Relaxed point defects in Hf2TeS3 (P-3m1)

Each is one defect in a periodic cell, named by the atoms that it adds and removes. Nearby atoms may have rearranged, and its site needn't be the most stable one. Unless it was free, the lattice is the bulk crystal's, which may come from another functional.

Hf in place of one S atom (Hf17S23Te8, charge +3, atomic moments summing to 0.6 μB), relaxed in r2SCAN+rVV10:
48
Lattice="-7.4013 0 6.3265 3.7007 -6.4097 6.3265 0 12.8194 6.3265" pbc="T T T"
S -0.021 2.137 1.38
Te -0.038 4.259 4.251
S -1.869 1.09 4.949
S 0.036 -2.137 4.976
Hf 1.853 -3.319 6.228
Hf -0.058 0.022 6.233
Hf 0.046 6.42 6.317
Hf -1.867 -3.19 6.367
Hf -3.715 -0.019 6.367
Hf -1.855 3.16 6.388
Hf -3.731 6.438 6.406
S -5.549 -1.084 7.725
S 0.004 2.147 7.699
S -5.581 5.334 7.708
S 1.794 5.319 7.663
S -1.848 5.351 7.652
S -3.689 8.571 7.701
S -1.852 11.734 7.704
S -1.776 -1.045 7.779
Te -3.725 2.191 8.227
Te -0.038 8.517 8.182
Te 0.074 -4.199 8.262
Hf 1.395 -0.898 9.618
Te -3.715 -2.131 10.728
Te -0.009 4.291 10.735
Te -3.661 10.702 10.759
S 1.779 1.032 11.115
S -0.03 -2.117 11.187
S -1.858 1.08 11.245
S -5.551 7.469 11.239
S 1.819 7.462 11.244
S -1.817 -5.36 11.27
S -5.528 1.048 11.305
S -3.72 4.239 11.282
S -1.824 7.501 11.293
Hf -3.599 -0.001 12.565
Hf -1.803 3.237 12.644
Hf 1.873 3.277 12.639
Hf -3.68 6.426 12.64
Hf -5.54 9.608 12.619
Hf -7.368 12.78 12.643
Hf -1.939 -3.26 12.656
Hf -5.453 3.146 12.716
Hf -0.023 6.4 12.683
S -3.713 8.553 14.047
S -1.863 5.343 14.068
Te -3.717 2.062 14.579
S -3.692 4.267 17.554

Hf in place of one S atom (Hf17S23Te8, charge +5, atomic moments summing to 0.5 μB), relaxed in r2SCAN+rVV10:
48
Lattice="-7.4013 0 6.3265 3.7007 -6.4097 6.3265 0 12.8194 6.3265" pbc="T T T"
S -0.072 2.145 1.299
Te 0.026 4.251 4.302
S 0.035 -2.112 4.913
S -1.951 1.167 4.866
Hf 1.824 -3.414 6.053
Hf -0.188 0.086 6.085
Hf -3.764 -0.032 6.326
Hf -1.893 3.183 6.431
Hf 0.083 6.418 6.431
Hf -1.821 9.753 6.402
Hf -3.715 6.466 6.581
S -5.561 -1.072 7.709
S -1.789 -1.009 7.682
S -0.034 2.093 7.672
S -5.613 5.298 7.656
S -1.823 5.321 7.745
S 1.819 5.281 7.73
S -1.825 11.794 7.738
S -3.668 8.595 7.777
Te 0.104 -4.136 8.19
Te -3.776 2.176 8.205
Te -0.011 8.542 8.228
Hf 1.524 -0.856 9.758
Te -3.708 -2.118 10.674
Te -3.697 10.697 10.721
Te -0.013 4.262 10.784
S 1.808 7.372 11.143
S -1.835 -5.354 11.205
S 0.006 -2.04 11.195
S 1.785 1.035 11.226
S -1.735 1.105 11.241
S -5.526 1.038 11.3
S -3.714 4.212 11.332
S -5.569 7.441 11.29
S -1.838 7.471 11.289
Hf -3.513 0.058 12.434
Hf -1.985 -3.296 12.611
Hf -5.514 9.596 12.64
Hf -1.877 9.638 12.629
Hf -1.814 3.261 12.694
Hf -3.684 6.423 12.679
Hf -0.048 6.408 12.691
Hf -5.444 3.107 12.762
S -1.846 5.34 14.101
S -3.68 8.569 14.052
Te -3.732 1.945 14.609
S -3.712 4.221 17.569
Hf -3.669 6.347 18.918

Hf in place of one S atom (Hf17S23Te8, charge -1, atomic moments summing to 0.6 μB), loosely relaxed in r2SCAN+rVV10:
48
Lattice="-7.4013 0 6.3265 3.7007 -6.4097 6.3265 0 12.8194 6.3265" pbc="T T T"
S 0.041 2.144 1.376
Te 0.073 4.216 4.201
S -1.847 1.066 4.929
S 0.053 -2.129 5.043
Hf -1.847 3.306 6.227
Hf -0.067 6.359 6.195
Hf 1.917 -3.301 6.306
Hf -3.721 0.026 6.348
Hf -0.069 0.059 6.29
Hf -5.47 3.241 6.293
Hf 1.708 3.274 6.329
Hf -1.841 9.518 6.322
Hf -1.85 -3.213 6.35
S -5.534 -1.104 7.72
S -1.836 -1.05 7.748
S -0.034 2.127 7.731
S -5.554 5.361 7.691
S -1.87 5.359 7.663
S 1.808 5.371 7.695
S -3.721 8.527 7.705
S -1.843 11.698 7.731
Te -3.677 2.177 8.197
Te 0.004 8.505 8.188
Te 0.038 -4.226 8.253
Hf 1.515 -0.853 9.743
Te -3.73 -2.148 10.768
Te -0.025 4.305 10.777
Te -3.66 10.683 10.776
S -0.08 -2.13 11.089
S 1.826 1.152 11.101
S -1.91 1.093 11.248
S -5.53 7.454 11.209
S -1.844 -5.366 11.274
S -5.554 1.03 11.338
S -3.717 4.239 11.314
S -1.809 7.483 11.326
S 1.836 7.477 11.304
Hf -3.622 0.018 12.606
Hf 0.055 -0.016 12.583
Hf -5.573 9.565 12.609
Hf -1.835 3.211 12.692
Hf 0.024 6.34 12.714
Hf -3.732 6.396 12.655
Hf -7.37 12.766 12.691
S -3.716 8.552 14.038
S -1.869 5.338 14.081
Te -3.787 2.103 14.532
S -3.698 4.263 17.587

Hf in place of one Te atom (Hf17S24Te7, charge +2), loosely relaxed in r2SCAN+rVV10:
48
Lattice="-7.4013 0 6.3265 3.7007 -6.4097 6.3265 0 12.8194 6.3265" pbc="T T T"
S 0.011 2.138 1.586
Hf 0.159 4.221 2.845
S -1.878 1.167 4.897
S 0.054 -2.102 5.032
Hf 1.789 -3.247 6.339
Hf -3.794 0.005 6.348
Hf -0.194 0.121 6.257
Hf -5.542 3.208 6.387
Hf 1.849 3.231 6.373
Hf -1.919 3.256 6.406
Hf -3.642 6.421 6.359
Hf 0.004 6.455 6.392
Hf 0.004 12.751 6.372
S -1.864 -1.032 7.71
S -0.025 2.148 7.702
S 1.839 5.339 7.705
S -3.717 8.584 7.708
S -1.876 11.708 7.736
S -5.538 -1.106 7.755
S -1.83 5.344 7.758
S -5.55 5.389 7.874
S 2.044 -1.157 7.978
Te -0.025 -4.281 8.26
Te -3.682 2.133 8.294
Te 0.02 8.541 8.252
Te 0 4.264 10.742
Te -3.673 -2.155 10.838
Te -3.687 10.692 10.755
S -3.788 4.25 11.228
S -5.613 7.421 11.225
S -1.86 -5.325 11.301
S 0.055 -2.151 11.282
S -1.824 1.009 11.301
S 1.886 0.992 11.263
S -5.577 1.061 11.315
S -1.826 7.488 11.274
S 1.899 7.489 11.345
Hf -3.692 0.066 12.614
Hf -1.833 3.204 12.643
Hf 1.845 3.204 12.648
Hf -3.698 6.407 12.615
Hf -5.561 9.597 12.621
Hf -0.013 6.387 12.689
Hf -1.887 9.609 12.677
S -1.886 5.327 14.022
S -3.723 8.542 14.026
Te -3.733 2.17 14.561
S -3.694 4.291 17.593

Hf in place of one Te atom (Hf17S24Te7, charge +4), loosely relaxed in r2SCAN+rVV10:
48
Lattice="-7.4013 0 6.3265 3.7007 -6.4097 6.3265 0 12.8194 6.3265" pbc="T T T"
S 0.024 2.256 1.623
Hf 0.024 4.302 2.899
S -1.867 1.179 4.93
S 0.043 -2.093 5.021
Hf 1.779 -3.225 6.326
Hf -0.168 0.108 6.286
Hf -3.557 6.492 6.302
Hf -1.857 9.616 6.343
Hf -0.011 12.63 6.292
Hf -3.753 -0.043 6.365
Hf 1.875 3.214 6.405
Hf 0.052 6.436 6.433
Hf -1.897 3.225 6.476
S -5.55 -1.12 7.724
S -1.868 -1.043 7.731
S -0.014 2.157 7.741
S 1.861 5.333 7.727
S -1.826 5.363 7.75
S -3.712 8.561 7.709
S -1.845 11.717 7.732
S 1.95 -1.105 7.944
S -5.64 5.324 7.902
Te 0.037 8.555 8.246
Te -0.025 -4.283 8.258
Te -3.718 2.12 8.271
Te 0.012 4.264 10.741
Te -3.683 10.702 10.733
Te -3.709 -2.134 10.814
S 1.921 1.016 11.247
S -3.785 4.237 11.232
S -5.607 7.409 11.221
S -1.904 -5.326 11.335
S 0.023 -2.127 11.338
S -1.829 0.998 11.31
S -5.585 1.078 11.318
S -1.819 7.491 11.261
S 1.897 7.501 11.36
Hf -1.819 -3.228 12.607
Hf -3.704 0.08 12.6
Hf -1.842 3.233 12.608
Hf -3.682 6.405 12.604
Hf -5.511 9.558 12.627
Hf -0.024 6.403 12.676
Hf -1.88 9.613 12.667
S -1.872 5.314 14.019
S -3.708 8.529 14.031
Te -3.707 2.153 14.566
S -3.707 4.231 17.559

Hf in place of one Te atom (Hf17S24Te7, charge +6), loosely relaxed in r2SCAN+rVV10:
48
Lattice="-7.4013 0 6.3265 3.7007 -6.4097 6.3265 0 12.8194 6.3265" pbc="T T T"
S -0.018 2.205 1.38
Hf -0.008 4.232 2.565
S -0.02 -2.023 4.935
S -1.886 1.295 4.975
Hf 1.73 -3.244 6.11
Hf -3.768 -0.083 6.27
Hf -0.186 0.142 6.268
Hf -3.503 6.493 6.265
Hf -2.064 3.144 6.719
Hf 0.075 6.597 6.753
S -5.595 -1.067 7.642
S -1.889 -1.013 7.686
S -3.681 8.521 7.713
S -1.814 11.765 7.672
S 1.944 -1.114 7.778
S -0.044 2.158 7.803
S -5.647 5.277 7.757
S -1.842 5.354 7.818
S 1.868 5.329 7.893
Te 0.037 -4.234 8.169
Te -3.934 2.074 8.302
Te 0.016 8.738 8.363
Te -3.728 -2.08 10.625
Te -0.019 4.244 10.73
Te -3.7 10.677 10.669
S -1.894 -5.357 11.168
S 1.844 7.473 11.204
S 0.112 -2.165 11.342
S -1.764 1.022 11.258
S 2.057 0.983 11.333
S -1.875 7.471 11.28
S -5.585 1.207 11.394
S -3.852 4.195 11.402
S -5.65 7.339 11.384
Hf -1.866 -3.255 12.378
Hf -3.661 0.059 12.447
Hf -1.787 3.224 12.64
Hf -0.039 6.399 12.632
Hf -5.488 9.585 12.604
Hf -1.891 9.623 12.644
Hf 1.831 3.254 12.65
Hf -3.663 6.397 12.735
Hf -5.367 3.13 13.071
S -1.809 5.309 14.063
S -3.699 8.582 14.051
Te -3.534 2.008 14.672
S -3.714 4.175 17.498
Hf -3.732 6.225 18.785

Hf in place of one Te atom (Hf17S24Te7, charge -2), relaxed in r2SCAN+rVV10:
48
Lattice="-7.4013 0 6.3265 3.7007 -6.4097 6.3265 0 12.8194 6.3265" pbc="T T T"
S 0.039 2.059 1.618
Hf -0.002 4.282 2.619
S 0.054 -2.161 4.985
S -1.806 1.121 4.97
Hf -1.798 -3.166 6.322
Hf -3.719 0.046 6.298
Hf 1.845 3.153 6.334
Hf -0.052 6.394 6.315
Hf 3.684 -6.308 6.38
Hf 0.126 -0.062 6.379
Hf -1.898 3.209 6.361
Hf -5.64 3.268 6.448
Hf 1.967 -3.14 6.5
S 1.825 5.339 7.641
S -5.511 -1.098 7.703
S -1.881 -1.074 7.688
S -0.004 2.184 7.692
S -1.838 5.347 7.72
S -3.722 8.591 7.679
S -1.885 11.708 7.705
S 1.776 -1.011 7.942
S -5.484 5.378 7.927
Te 0.002 8.528 8.179
Te -0.036 -4.302 8.267
Te -3.665 2.118 8.26
Te -0.01 4.278 10.725
Te -3.679 10.689 10.728
Te -3.694 -2.142 10.797
S 1.841 0.997 11.248
S -3.777 4.246 11.217
S -5.614 7.43 11.213
S -1.865 -5.307 11.308
S 0.026 -2.144 11.277
S -1.887 1.028 11.281
S -5.555 1.08 11.269
S -1.827 7.487 11.251
S 1.86 7.525 11.319
Hf -1.855 3.15 12.592
Hf 1.845 3.208 12.596
Hf -3.714 6.41 12.604
Hf 0.024 6.444 12.646
Hf -5.553 9.656 12.606
Hf -0.104 -0.053 12.685
Hf -3.703 -0.122 12.796
S -1.875 5.326 13.963
S -3.727 8.54 13.975
Te -3.724 2.188 14.561
S -3.708 4.315 17.597

Hf in place of one Te atom (Hf17S24Te7, charge +5, atomic moments summing to 0.5 μB), loosely relaxed in r2SCAN+rVV10:
48
Lattice="-7.4013 0 6.3265 3.7007 -6.4097 6.3265 0 12.8194 6.3265" pbc="T T T"
S -0.001 2.211 1.477
Hf 0.004 4.25 2.72
S -1.875 1.223 4.936
S 0.008 -2.056 4.96
Hf 1.745 -3.24 6.202
Hf -3.757 -0.058 6.304
Hf -0.171 0.123 6.27
Hf -3.531 6.494 6.284
Hf -2 3.169 6.577
Hf 0.062 6.548 6.589
S -5.565 -1.088 7.679
S -1.88 -1.029 7.697
S -3.698 8.538 7.718
S -1.834 11.748 7.705
S 1.943 -1.115 7.846
S -0.035 2.166 7.754
S -5.64 5.298 7.823
S -1.82 5.346 7.761
S 1.849 5.325 7.791
Te 0.011 -4.26 8.217
Te -3.825 2.103 8.279
Te 0.022 8.652 8.309
Te -3.722 -2.11 10.705
Te -0.001 4.258 10.716
Te -3.693 10.688 10.702
S -1.901 -5.344 11.237
S 0.058 -2.141 11.325
S -1.793 1.014 11.286
S 1.982 1.017 11.289
S -5.58 1.134 11.344
S -3.806 4.211 11.315
S -5.625 7.387 11.295
S -1.852 7.477 11.262
S 1.864 7.48 11.27
Hf -1.849 -3.245 12.476
Hf -3.678 0.053 12.516
Hf 3.677 6.24 12.547
Hf -1.801 3.236 12.625
Hf -5.502 9.581 12.613
Hf 1.826 3.245 12.657
Hf -3.681 6.399 12.663
Hf -0.039 6.402 12.652
Hf -1.876 9.611 12.652
Hf -5.432 3.158 12.894
S -1.845 5.318 14.045
S -3.701 8.559 14.035
Te -3.621 2.079 14.613
S -3.717 4.211 17.535

Hf in place of one Te atom (Hf17S24Te7, charge -1, atomic moments summing to 0.6 μB), loosely relaxed in r2SCAN+rVV10:
48
Lattice="-7.4013 0 6.3265 3.7007 -6.4097 6.3265 0 12.8194 6.3265" pbc="T T T"
S 0.015 2.05 1.594
Hf 0.009 4.267 2.636
S 0.052 -2.142 5
S -1.803 1.126 4.969
Hf -1.802 -3.182 6.332
Hf -3.724 0.038 6.297
Hf 1.848 3.169 6.343
Hf -0.034 6.409 6.33
Hf 3.69 -6.355 6.356
Hf 1.949 -3.137 6.45
Hf 0.068 -0.031 6.386
Hf -1.901 3.216 6.372
Hf -5.638 3.263 6.451
S -5.515 -1.108 7.696
S -1.885 -1.067 7.698
S -0.007 2.185 7.704
S 1.829 5.339 7.656
S -1.836 5.355 7.725
S -3.72 8.592 7.676
S -1.882 11.706 7.695
S -5.497 5.401 7.911
S 1.775 -1.015 7.961
Te 0.004 8.536 8.193
Te -0.021 -4.299 8.264
Te -3.679 2.122 8.267
Te -0.011 4.274 10.725
Te -3.677 10.687 10.734
Te -3.675 -2.15 10.778
S 1.85 0.99 11.245
S -3.777 4.248 11.219
S -5.609 7.423 11.211
S -1.86 -5.298 11.309
S 0.021 -2.15 11.287
S -1.883 1.015 11.289
S -5.562 1.073 11.29
S -1.829 7.49 11.252
S 1.87 7.522 11.316
Hf -1.859 3.164 12.6
Hf 1.847 3.206 12.597
Hf -3.707 6.407 12.611
Hf 0.017 6.441 12.646
Hf -5.553 9.637 12.601
Hf -3.719 -0.106 12.744
Hf -0.057 -0.031 12.676
S -1.871 5.324 13.973
S -3.725 8.544 13.981
Te -3.722 2.176 14.561
S -3.704 4.307 17.583
